Relaxed surfaces of ZnZrW3 (P4mm)

Miller indices refer to the conventional cell with roughly a = 3.2 Å, c = 33.3 Å. A slab's termination, or an adsorbate's site, needn't be the most stable one. Unless it was free, the lattice is the bulk crystal's, which may come from another functional.

A (001) slab (12 W, 4 Zn and 4 Zr atoms), relaxed in r2SCAN with the first 14 atoms held:
20
Lattice="3.1969 0 0 0 3.1969 0 0 0 46.0146" pbc="T T F"
W 0 0 12.441
W 1.598 1.598 13.988
W 0 0 15.572
W 1.598 1.598 17.144
W 0 0 18.724
W 1.598 1.598 20.296
W 0 0 21.88
W 1.598 1.598 23.43
W 0 0 25.036
W 1.598 1.598 26.501
Zn 0 0 27.966
Zr 1.598 1.598 29.754
Zn 0 0 31.509
Zr 1.598 1.598 33.258
Zr 1.598 1.598 7.552
W 0 0 9.289
W 1.598 1.598 10.823
Zn 0 0 35.066
Zr 1.598 1.598 36.867
Zn 0 0 38.591

A (001) slab (12 W, 4 Zn and 4 Zr atoms), relaxed in RPBE with the first 10 atoms held:
20
Lattice="3.2197 0 0 0 3.2197 0 0 0 46.6085" pbc="T T F"
Zr 1.61 1.61 6.303
W 0 0 8.056
W 1.61 1.61 9.605
W 0 0 11.241
W 1.61 1.61 12.803
W 0 0 14.402
W 1.61 1.61 15.991
W 0 0 17.583
W 1.61 1.61 19.172
W 0 0 20.769
W 1.61 1.61 22.335
W 0 0 23.958
W 1.61 1.61 25.432
Zn 0 0 26.965
Zr 1.61 1.61 28.791
Zn 0 0 30.621
Zr 1.61 1.61 32.44
Zn 0 0 34.302
Zr 1.61 1.61 36.149
Zn 0 0 37.936

A (001) slab with H added as an adsorbate (1 H, 48 W, 16 Zn and 16 Zr atoms), relaxed in RPBE with the first 40 atoms held:
81
Lattice="6.4393 0 0 0 6.4393 0 0 0 46.6085" pbc="T T F"
Zn 0 0 6.222
Zn 3.22 0 6.222
Zn 0 3.22 6.222
Zn 3.22 3.22 6.222
Zr 1.61 1.61 8.008
Zr 4.83 1.61 8.008
Zr 1.61 4.83 8.008
Zr 4.83 4.83 8.008
Zn 0 0 9.86
Zn 3.22 0 9.86
Zn 0 3.22 9.86
Zn 3.22 3.22 9.86
Zr 1.61 1.61 11.683
Zr 4.83 1.61 11.683
Zr 1.61 4.83 11.683
Zr 4.83 4.83 11.683
Zn 0 0 13.494
Zn 3.22 0 13.494
Zn 0 3.22 13.494
Zn 3.22 3.22 13.494
Zr 1.61 1.61 15.31
Zr 4.83 1.61 15.31
Zr 1.61 4.83 15.31
Zr 4.83 4.83 15.31
Zn 0 0 17.143
Zn 3.22 0 17.143
Zn 0 3.22 17.143
Zn 3.22 3.22 17.143
W 1.61 1.61 18.677
W 4.83 1.61 18.677
W 1.61 4.83 18.677
W 4.83 4.83 18.677
W 0 0 20.151
W 3.22 0 20.151
W 0 3.22 20.151
W 3.22 3.22 20.151
W 1.61 1.61 21.771
W 4.83 1.61 21.771
W 1.61 4.83 21.771
W 4.83 4.83 21.771
W 0 0 23.336
W 3.22 0 23.336
W 0 3.22 23.337
W 3.219 3.22 23.337
W 1.61 1.61 24.935
W 4.83 1.61 24.936
W 1.61 4.83 24.935
W 4.83 4.829 24.936
W 0 0 26.52
W 3.219 0 26.52
W 0 3.22 26.52
W 3.219 3.22 26.52
W 1.61 1.61 28.117
W 4.83 1.61 28.117
W 1.61 4.83 28.117
W 4.83 4.829 28.117
W 0 0 29.704
W 3.22 0 29.704
W 0.001 3.22 29.703
W 3.219 3.22 29.703
W 1.61 1.61 31.307
W 4.83 1.61 31.304
W 1.61 4.829 31.307
W 4.83 4.83 31.304
W 0.001 0 32.866
W 3.219 0 32.866
W 0.001 3.22 32.863
W 3.219 3.22 32.863
W 1.61 1.611 34.508
W 4.83 1.614 34.495
W 1.61 4.828 34.508
W 4.83 4.825 34.495
W 0.003 0 36.043
W 3.217 0 36.043
W 0.01 3.22 36.045
W 3.21 3.22 36.045
Zr 4.83 1.626 37.75
Zr 4.83 4.813 37.75
Zr 1.61 1.538 37.881
Zr 1.61 4.901 37.881
H 1.61 0 39.28

A (001) slab with H added as an adsorbate (1 H, 48 W, 16 Zn and 16 Zr atoms), relaxed in RPBE with the first 40 atoms held:
81
Lattice="6.4393 0 0 0 6.4393 0 0 0 46.6085" pbc="T T F"
Zn 0 0 6.222
Zn 3.22 0 6.222
Zn 0 3.22 6.222
Zn 3.22 3.22 6.222
Zr 1.61 1.61 8.008
Zr 4.83 1.61 8.008
Zr 1.61 4.83 8.008
Zr 4.83 4.83 8.008
Zn 0 0 9.86
Zn 3.22 0 9.86
Zn 0 3.22 9.86
Zn 3.22 3.22 9.86
Zr 1.61 1.61 11.683
Zr 4.83 1.61 11.683
Zr 1.61 4.83 11.683
Zr 4.83 4.83 11.683
Zn 0 0 13.494
Zn 3.22 0 13.494
Zn 0 3.22 13.494
Zn 3.22 3.22 13.494
Zr 1.61 1.61 15.31
Zr 4.83 1.61 15.31
Zr 1.61 4.83 15.31
Zr 4.83 4.83 15.31
Zn 0 0 17.143
Zn 3.22 0 17.143
Zn 0 3.22 17.143
Zn 3.22 3.22 17.143
W 1.61 1.61 18.677
W 4.83 1.61 18.677
W 1.61 4.83 18.677
W 4.83 4.83 18.677
W 0 0 20.151
W 3.22 0 20.151
W 0 3.22 20.151
W 3.22 3.22 20.151
W 1.61 1.61 21.771
W 4.83 1.61 21.771
W 1.61 4.83 21.771
W 4.83 4.83 21.771
W 0 0 23.338
W 3.22 0 23.337
W 0 3.22 23.337
W 3.22 3.22 23.338
W 1.61 1.61 24.938
W 4.83 1.61 24.938
W 1.61 4.83 24.938
W 4.83 4.83 24.938
W 0 0 26.524
W 3.22 0 26.522
W 0 3.22 26.522
W 3.22 3.22 26.525
W 1.61 1.61 28.121
W 4.829 1.61 28.121
W 1.61 4.829 28.121
W 4.829 4.829 28.121
W 0 0 29.709
W 3.22 0 29.706
W 0 3.22 29.706
W 3.22 3.22 29.709
W 1.609 1.609 31.31
W 4.83 1.609 31.31
W 1.609 4.83 31.31
W 4.83 4.83 31.31
W 0 0 32.879
W 3.22 0 32.867
W 0 3.22 32.867
W 3.22 3.22 32.877
W 1.609 1.609 34.504
W 4.83 1.609 34.504
W 1.609 4.83 34.504
W 4.83 4.83 34.504
W 0 0 36.062
W 3.22 0 36.051
W 0 3.22 36.051
W 3.22 3.22 36.06
Zr 1.629 1.629 37.819
Zr 4.81 1.629 37.819
Zr 1.629 4.81 37.819
Zr 4.81 4.81 37.819
H 0 0 38.012

A (001) slab with H added as an adsorbate (1 H, 48 W, 16 Zn and 16 Zr atoms), relaxed in RPBE with the first 40 atoms held:
81
Lattice="6.4393 0 0 0 6.4393 0 0 0 46.6085" pbc="T T F"
Zn 0 0 6.222
Zn 3.22 0 6.222
Zn 0 3.22 6.222
Zn 3.22 3.22 6.222
Zr 1.61 1.61 8.008
Zr 4.83 1.61 8.008
Zr 1.61 4.83 8.008
Zr 4.83 4.83 8.008
Zn 0 0 9.86
Zn 3.22 0 9.86
Zn 0 3.22 9.86
Zn 3.22 3.22 9.86
Zr 1.61 1.61 11.683
Zr 4.83 1.61 11.683
Zr 1.61 4.83 11.683
Zr 4.83 4.83 11.683
Zn 0 0 13.494
Zn 3.22 0 13.494
Zn 0 3.22 13.494
Zn 3.22 3.22 13.494
Zr 1.61 1.61 15.31
Zr 4.83 1.61 15.31
Zr 1.61 4.83 15.31
Zr 4.83 4.83 15.31
Zn 0 0 17.143
Zn 3.22 0 17.143
Zn 0 3.22 17.143
Zn 3.22 3.22 17.143
W 1.61 1.61 18.677
W 4.83 1.61 18.677
W 1.61 4.83 18.677
W 4.83 4.83 18.677
W 0 0 20.151
W 3.22 0 20.151
W 0 3.22 20.151
W 3.22 3.22 20.151
W 1.61 1.61 21.771
W 4.83 1.61 21.771
W 1.61 4.83 21.771
W 4.83 4.83 21.771
W 0 0 23.337
W 3.22 0 23.337
W 0 3.22 23.337
W 3.22 3.22 23.337
W 1.609 1.609 24.936
W 4.829 1.609 24.936
W 1.609 4.829 24.936
W 4.829 4.829 24.936
W 3.219 3.219 26.523
W 6.439 3.219 26.522
W 3.219 6.439 26.522
W 6.438 6.438 26.523
W 1.609 1.609 28.118
W 4.828 1.608 28.117
W 1.608 4.828 28.117
W 4.828 4.828 28.118
W 3.218 3.218 29.708
W 6.438 3.218 29.708
W 3.218 6.438 29.708
W 6.438 6.438 29.707
W 1.607 1.607 31.304
W 4.827 1.61 31.305
W 1.61 4.827 31.305
W 4.829 4.829 31.307
W 3.218 3.218 32.873
W 6.437 3.216 32.872
W 3.216 6.437 32.872
W 6.435 6.435 32.87
W 1.63 1.63 34.494
W 4.834 1.598 34.498
W 1.598 4.834 34.498
W 4.807 4.807 34.507
W 0.008 0.008 36
W 3.21 3.21 36.052
W 6.425 3.225 36.064
W 3.225 6.425 36.064
Zr 1.714 1.714 37.771
Zr 4.972 1.415 37.862
Zr 4.749 4.749 37.857
Zr 1.415 4.972 37.862
H 5.974 5.974 39.106

A (001) slab with N added as an adsorbate (1 N, 48 W, 16 Zn and 16 Zr atoms), relaxed in RPBE with the first 40 atoms held:
81
Lattice="6.4393 0 0 0 6.4393 0 0 0 46.6085" pbc="T T F"
Zn 0 0 6.222
Zn 3.22 0 6.222
Zn 0 3.22 6.222
Zn 3.22 3.22 6.222
Zr 1.61 1.61 8.008
Zr 4.83 1.61 8.008
Zr 1.61 4.83 8.008
Zr 4.83 4.83 8.008
Zn 0 0 9.86
Zn 3.22 0 9.86
Zn 0 3.22 9.86
Zn 3.22 3.22 9.86
Zr 1.61 1.61 11.683
Zr 4.83 1.61 11.683
Zr 1.61 4.83 11.683
Zr 4.83 4.83 11.683
Zn 0 0 13.494
Zn 3.22 0 13.494
Zn 0 3.22 13.494
Zn 3.22 3.22 13.494
Zr 1.61 1.61 15.31
Zr 4.83 1.61 15.31
Zr 1.61 4.83 15.31
Zr 4.83 4.83 15.31
Zn 0 0 17.143
Zn 3.22 0 17.143
Zn 0 3.22 17.143
Zn 3.22 3.22 17.143
W 1.61 1.61 18.677
W 4.83 1.61 18.677
W 1.61 4.83 18.677
W 4.83 4.83 18.677
W 0 0 20.151
W 3.22 0 20.151
W 0 3.22 20.151
W 3.22 3.22 20.151
W 1.61 1.61 21.771
W 4.83 1.61 21.771
W 1.61 4.83 21.771
W 4.83 4.83 21.771
W 0 0 23.34
W 3.22 0 23.338
W 0 3.22 23.338
W 3.22 3.22 23.34
W 1.61 1.61 24.937
W 4.829 1.61 24.937
W 1.61 4.83 24.937
W 4.829 4.83 24.937
W 0 0 26.528
W 3.22 0 26.524
W 0 3.22 26.523
W 3.22 3.22 26.528
W 1.61 1.61 28.121
W 4.83 1.61 28.121
W 1.61 4.829 28.121
W 4.83 4.829 28.121
W 0 0 29.714
W 3.22 0 29.709
W 0 3.22 29.705
W 3.22 3.22 29.714
W 1.61 1.61 31.312
W 4.83 1.61 31.312
W 1.61 4.829 31.312
W 4.83 4.829 31.312
W 0 0 32.882
W 3.22 0 32.872
W 0 3.22 32.871
W 3.22 3.22 32.882
W 1.603 1.617 34.507
W 4.836 1.617 34.507
W 1.603 4.823 34.507
W 4.836 4.823 34.507
W 3.22 0 35.983
W 0 0 36.072
W 0 3.22 36.052
W 3.22 3.22 36.072
Zr 1.647 1.573 37.846
Zr 4.793 1.573 37.846
Zr 1.647 4.866 37.846
Zr 4.793 4.866 37.846
N 3.22 0 38.234
